Relaxed structures: Im-3m Ta(111) on P-4m2 AlGaAs2(100) [zincblende (110)]

5 cells of Ta(111) on 4 of AlGaAs2(100), with [1-21] along [010]; the film is strained by −0.9% and −2.6% in the plane and +1.9% along its normal. The learned potential PET-MAD placed the film on the substrate, for up to three pairs of terminations. DFT then relaxed up to 6 Å on each side of the interface, with the rest of the substrate held and the rest of the film rigid, and the same atoms of each slab alone.

The interface (Al24As48Ga24Ta65), relaxed in r2SCAN+rVV10:
161
Lattice="-7.9918 0 0 -3.9959 -11.3438 0 0 0 48" pbc="T T F"
As -9.993 -7.261 6.714
As -5.997 -7.261 6.714
As -5.997 -1.589 6.714
As -2.001 -1.589 6.714
Ga -7.995 -6.09 7.406
Ga -3.999 -6.09 7.406
Ga -7.995 -0.418 7.406
Ga -3.999 -0.418 7.406
Al -9.99 -8.497 8.846
Al -5.994 -8.497 8.846
Al -5.994 -2.825 8.846
Al -1.998 -2.825 8.846
As -7.994 -9.912 8.964
As -3.998 -9.912 8.964
As -7.994 -4.24 8.964
As -3.998 -4.24 8.964
As -9.987 -7.128 10.918
As -5.991 -7.128 10.918
As -5.991 -1.456 10.918
As -1.995 -1.456 10.918
Ga -7.988 -5.69 10.962
Ga -3.992 -5.69 10.962
Ga -7.988 -0.018 10.962
Ga -3.992 -0.018 10.962
As -7.992 -9.923 12.94
As -3.996 -9.923 12.94
Al -9.99 -8.508 12.94
Al -5.994 -8.508 12.94
As -7.992 -4.251 12.94
As -3.996 -4.251 12.94
Al -5.994 -2.836 12.94
Al -1.998 -2.836 12.94
As -9.99 -7.093 14.938
As -5.994 -7.093 14.938
Ga -7.992 -5.672 14.938
Ga -3.996 -5.672 14.938
As -5.994 -1.421 14.938
As -1.998 -1.421 14.938
Ga -3.996 0 14.938
Ga 0 0 14.938
As -7.992 -9.923 16.936
As -3.996 -9.923 16.936
Al -9.99 -8.508 16.936
Al -5.994 -8.508 16.936
As -7.992 -4.251 16.936
As -3.996 -4.251 16.936
Al -5.994 -2.836 16.936
Al -1.998 -2.836 16.936
As -9.99 -7.093 18.934
As -5.994 -7.093 18.934
Ga -7.992 -5.672 18.934
Ga -3.996 -5.672 18.934
As -5.994 -1.421 18.934
As -1.998 -1.421 18.934
Ga -3.996 0 18.934
Ga 0 0 18.934
As -7.992 -9.923 20.932
As -3.996 -9.923 20.932
Al -9.99 -8.508 20.932
Al -5.994 -8.508 20.932
As -7.992 -4.251 20.932
As -3.996 -4.251 20.932
Al -5.994 -2.836 20.932
Al -1.998 -2.836 20.932
As -9.99 -7.093 22.93
As -5.994 -7.093 22.93
Ga -7.992 -5.672 22.93
Ga -3.996 -5.672 22.93
As -5.994 -1.421 22.93
As -1.998 -1.421 22.93
Ga -3.996 0 22.93
Ga 0 0 22.93
As -4.026 -9.843 24.809
As -7.996 -9.911 24.906
As -7.988 -4.261 24.91
As -3.984 -4.215 24.898
Al -5.987 -2.862 24.916
Al -9.995 -8.481 24.973
Al -6.021 -8.46 24.983
Al -1.996 -2.818 24.982
Ga -8.045 -0.167 26.522
Ga -7.938 -5.809 26.801
Ga -4.009 -0.088 26.82
As -6.02 -1.473 26.913
As -10.041 -7.027 27.008
Ga -3.98 -5.504 26.96
As -5.813 -7.143 27.125
As -1.988 -1.55 27.118
As -7.825 -9.368 28.336
As -3.73 -10.218 28.502
As -7.863 -4.131 28.655
Al -10.613 -8.243 29.167
As -3.43 -4.219 29.182
Al -6.735 -11.339 29.32
Al -6.84 -1.827 29.267
Al -6.898 -6.573 29.397
Ta -1.59 -2.346 29.841
Ta -5.507 -8.846 29.858
Ta -9.514 -10.837 29.974
Ta -9.555 -6 30.036
Ta -5.711 -4.219 30.213
Ta -4.318 -11.181 30.873
Ta -8.248 -8.625 30.878
Ta -4.231 -6.481 30.918
Ta -4.218 -1.93 30.858
Ta -8.136 -4.196 31.326
Ta -10.912 -8.738 31.896
Ta -6.943 -11.016 31.971
Ta -2.914 -4.198 31.982
Ta -6.815 -1.892 31.987
Ta -6.833 -6.522 32.061
Ta -9.56 -10.96 32.86
Ta -5.541 -8.796 32.851
Ta -9.546 -6.455 32.927
Ta -1.554 -1.953 32.895
Ta -5.536 -4.208 33.003
Ta -4.235 -11.044 33.84
Ta -8.212 -8.735 33.843
Ta -4.194 -6.514 33.866
Ta -4.195 -1.925 33.854
Ta -8.21 -4.205 34.028
Ta -10.883 -8.75 34.848
Ta -6.891 -11.014 34.87
Ta -6.863 -6.494 34.914
Ta -2.896 -4.201 34.888
Ta -6.862 -1.916 34.906
Ta -9.54 -11.004 35.83
Ta -5.545 -8.736 35.83
Ta -9.54 -6.467 35.83
Ta -5.545 -4.198 35.83
Ta -1.549 -1.929 35.83
Ta -4.207 -11.005 36.794
Ta -8.203 -8.736 36.794
Ta -4.207 -6.467 36.794
Ta -8.203 -4.198 36.794
Ta -4.207 -1.93 36.794
Ta -6.868 -11.005 37.778
Ta -10.864 -8.736 37.778
Ta -6.868 -6.468 37.778
Ta -2.872 -4.199 37.778
Ta -6.868 -1.93 37.778
Ta -9.526 -11.004 38.693
Ta -5.53 -8.736 38.693
Ta -9.526 -6.467 38.693
Ta -5.53 -4.198 38.693
Ta -1.534 -1.929 38.693
Ta -4.193 -11.008 39.808
Ta -8.189 -8.739 39.808
Ta -4.193 -6.471 39.808
Ta -8.189 -4.202 39.808
Ta -4.193 -1.933 39.808
Ta -6.853 -11.011 40.576
Ta -10.849 -8.742 40.576
Ta -6.853 -6.474 40.576
Ta -2.857 -4.205 40.576
Ta -6.853 -1.936 40.576
Ta -9.512 -11.007 41.35
Ta -5.516 -8.739 41.35
Ta -9.512 -6.47 41.35
Ta -5.516 -4.201 41.35
Ta -1.52 -1.932 41.35

The strained slab of Im-3m Ta(111) alone (Ta65), relaxed in r2SCAN+rVV10:
65
Lattice="-7.9918 0 0 -3.9959 -11.3438 0 0 0 25.6" pbc="T T F"
Ta -9.543 -11.012 7.285
Ta -5.548 -8.743 7.285
Ta -9.543 -6.475 7.285
Ta -5.548 -4.206 7.285
Ta -1.552 -1.937 7.285
Ta -4.212 -11.009 8.029
Ta -8.208 -8.74 8.029
Ta -4.212 -6.472 8.029
Ta -8.208 -4.203 8.029
Ta -4.212 -1.934 8.029
Ta -6.866 -11.005 8.825
Ta -10.861 -8.736 8.825
Ta -6.866 -6.467 8.825
Ta -2.87 -4.199 8.825
Ta -6.866 -1.93 8.825
Ta -9.533 -11.001 9.94
Ta -5.537 -8.732 9.94
Ta -9.533 -6.463 9.94
Ta -5.537 -4.194 9.94
Ta -1.541 -1.926 9.94
Ta -4.205 -11.005 10.844
Ta -8.201 -8.736 10.844
Ta -4.205 -6.467 10.844
Ta -8.201 -4.198 10.844
Ta -4.205 -1.93 10.844
Ta -6.87 -11.011 11.804
Ta -10.866 -8.742 11.804
Ta -6.87 -6.473 11.804
Ta -2.874 -4.204 11.804
Ta -6.87 -1.936 11.804
Ta -9.528 -11.011 12.798
Ta -5.532 -8.742 12.798
Ta -9.528 -6.473 12.798
Ta -5.532 -4.204 12.798
Ta -1.536 -1.936 12.798
Ta -4.194 -11.011 13.762
Ta -8.19 -8.742 13.762
Ta -4.194 -6.473 13.762
Ta -8.19 -4.205 13.762
Ta -4.194 -1.936 13.762
Ta -6.855 -11.011 14.745
Ta -10.851 -8.743 14.745
Ta -6.855 -6.474 14.745
Ta -2.859 -4.205 14.745
Ta -6.855 -1.937 14.745
Ta -9.513 -11.011 15.661
Ta -5.517 -8.742 15.661
Ta -9.513 -6.473 15.661
Ta -5.517 -4.204 15.661
Ta -1.521 -1.936 15.661
Ta -4.18 -11.014 16.776
Ta -8.176 -8.746 16.776
Ta -4.18 -6.477 16.776
Ta -8.176 -4.208 16.776
Ta -4.18 -1.939 16.776
Ta -6.84 -11.017 17.543
Ta -10.836 -8.749 17.543
Ta -6.84 -6.48 17.543
Ta -2.844 -4.211 17.543
Ta -6.84 -1.942 17.543
Ta -9.499 -11.014 18.318
Ta -5.503 -8.745 18.318
Ta -9.499 -6.476 18.318
Ta -5.503 -4.207 18.318
Ta -1.507 -1.938 18.318

The interface (Al24As48Ga24Ta65), relaxed in r2SCAN+rVV10:
161
Lattice="-7.9918 0 0 -3.9959 -11.3438 0 0 0 48" pbc="T T F"
As -8.001 -10.103 6.731
As -4.005 -10.103 6.731
As -8.001 -4.431 6.731
As -4.005 -4.431 6.731
Al -9.998 -8.917 7.388
Al -6.002 -8.917 7.388
Al -6.002 -3.245 7.388
Al -2.006 -3.245 7.388
Ga -7.992 -11.322 8.878
Ga -3.996 -11.322 8.878
Ga -7.992 -5.65 8.878
Ga -3.996 -5.65 8.878
As -9.991 -7.084 8.97
As -5.995 -7.084 8.97
As -5.995 -1.412 8.97
As -1.999 -1.412 8.97
As -7.995 -9.939 10.944
As -3.999 -9.939 10.944
As -7.995 -4.267 10.944
As -3.999 -4.267 10.944
Al -9.992 -8.516 10.97
Al -5.996 -8.516 10.97
Al -5.996 -2.844 10.97
Al -2 -2.844 10.97
As -9.99 -7.093 12.955
As -5.994 -7.093 12.955
Ga -7.992 -5.672 12.955
Ga -3.996 -5.672 12.955
As -5.994 -1.421 12.955
As -1.998 -1.421 12.955
Ga -3.996 0 12.955
Ga 0 0 12.955
As -7.992 -9.923 14.953
As -3.996 -9.923 14.953
Al -9.99 -8.508 14.953
Al -5.994 -8.508 14.953
As -7.992 -4.251 14.953
As -3.996 -4.251 14.953
Al -5.994 -2.836 14.953
Al -1.998 -2.836 14.953
As -9.99 -7.093 16.951
As -5.994 -7.093 16.951
Ga -7.992 -5.672 16.951
Ga -3.996 -5.672 16.951
As -5.994 -1.421 16.951
As -1.998 -1.421 16.951
Ga -3.996 0 16.951
Ga 0 0 16.951
As -7.992 -9.923 18.949
As -3.996 -9.923 18.949
Al -9.99 -8.508 18.949
Al -5.994 -8.508 18.949
As -7.992 -4.251 18.949
As -3.996 -4.251 18.949
Al -5.994 -2.836 18.949
Al -1.998 -2.836 18.949
As -9.99 -7.093 20.947
As -5.994 -7.093 20.947
Ga -7.992 -5.672 20.947
Ga -3.996 -5.672 20.947
As -5.994 -1.421 20.947
As -1.998 -1.421 20.947
Ga -3.996 0 20.947
Ga 0 0 20.947
As -7.992 -9.923 22.945
As -3.996 -9.923 22.945
Al -9.99 -8.508 22.945
Al -5.994 -8.508 22.945
As -7.992 -4.251 22.945
As -3.996 -4.251 22.945
Al -5.994 -2.836 22.945
Al -1.998 -2.836 22.945
As -6.03 -7.008 24.836
As -9.991 -7.071 24.92
As -1.986 -1.45 24.945
Ga -7.982 -0.036 24.946
Ga -4 -5.658 24.97
Ga -8.022 -5.61 24.997
As -5.981 -1.413 24.954
Ga -3.985 0.001 24.992
Al -6.045 -8.643 26.589
As -4.019 -9.931 26.939
Al -9.984 -8.561 26.861
Al -1.924 -2.945 26.894
As -4.028 -4.176 27
Al -5.974 -2.687 27.037
As -7.996 -10.019 27.091
As -7.833 -4.305 27.161
As -9.861 -6.566 28.378
As -5.748 -7.303 28.554
As -1.942 -1.228 28.664
Ga -4.7 -5.294 29.198
As -5.483 -1.324 29.203
Ga -4.859 -10.248 29.336
Ga -8.802 -8.489 29.432
Ga -8.925 -3.714 29.489
Ta -7.619 -10.791 29.818
Ta -7.571 -5.969 29.845
Ta -3.568 -7.95 29.997
Ta -3.582 -3.107 30.012
Ta -7.784 -1.336 30.208
Ta -10.255 -10.399 30.896
Ta -6.373 -8.295 30.906
Ta -2.304 -5.747 30.904
Ta -6.288 -3.588 30.928
Ta -2.202 -1.296 31.343
Ta -4.966 -5.848 31.899
Ta -4.87 -10.354 32.008
Ta -8.997 -8.115 32.029
Ta -4.968 -1.322 31.98
Ta -8.893 -3.623 32.095
Ta -7.608 -10.408 32.907
Ta -3.621 -8.075 32.884
Ta -7.587 -5.904 32.867
Ta -3.608 -3.566 32.93
Ta -7.589 -1.32 33.012
Ta -10.248 -10.386 33.88
Ta -6.284 -8.154 33.86
Ta -2.278 -5.846 33.867
Ta -6.243 -3.621 33.877
Ta -2.273 -1.317 34.041
Ta -4.919 -10.373 34.925
Ta -8.94 -8.126 34.891
Ta -4.946 -5.858 34.865
Ta -8.916 -3.606 34.93
Ta -4.948 -1.316 34.906
Ta -7.593 -10.388 35.847
Ta -3.597 -8.119 35.847
Ta -7.593 -5.85 35.847
Ta -3.597 -3.581 35.847
Ta -7.593 -1.313 35.847
Ta -10.252 -10.388 36.811
Ta -6.256 -8.119 36.811
Ta -2.26 -5.85 36.811
Ta -6.256 -3.582 36.811
Ta -2.26 -1.313 36.811
Ta -4.921 -10.389 37.794
Ta -8.917 -8.12 37.794
Ta -4.921 -5.851 37.794
Ta -8.917 -3.582 37.794
Ta -4.921 -1.313 37.794
Ta -7.578 -10.388 38.71
Ta -3.582 -8.119 38.71
Ta -7.578 -5.85 38.71
Ta -3.582 -3.581 38.71
Ta -7.578 -1.313 38.71
Ta -10.238 -10.391 39.824
Ta -6.242 -8.123 39.824
Ta -2.246 -5.854 39.824
Ta -6.242 -3.585 39.824
Ta -2.246 -1.316 39.824
Ta -4.906 -10.394 40.592
Ta -8.901 -8.126 40.592
Ta -4.906 -5.857 40.592
Ta -8.901 -3.588 40.592
Ta -4.906 -1.319 40.592
Ta -7.565 -10.39 41.367
Ta -3.569 -8.122 41.367
Ta -7.565 -5.853 41.367
Ta -3.569 -3.584 41.367
Ta -7.565 -1.315 41.367
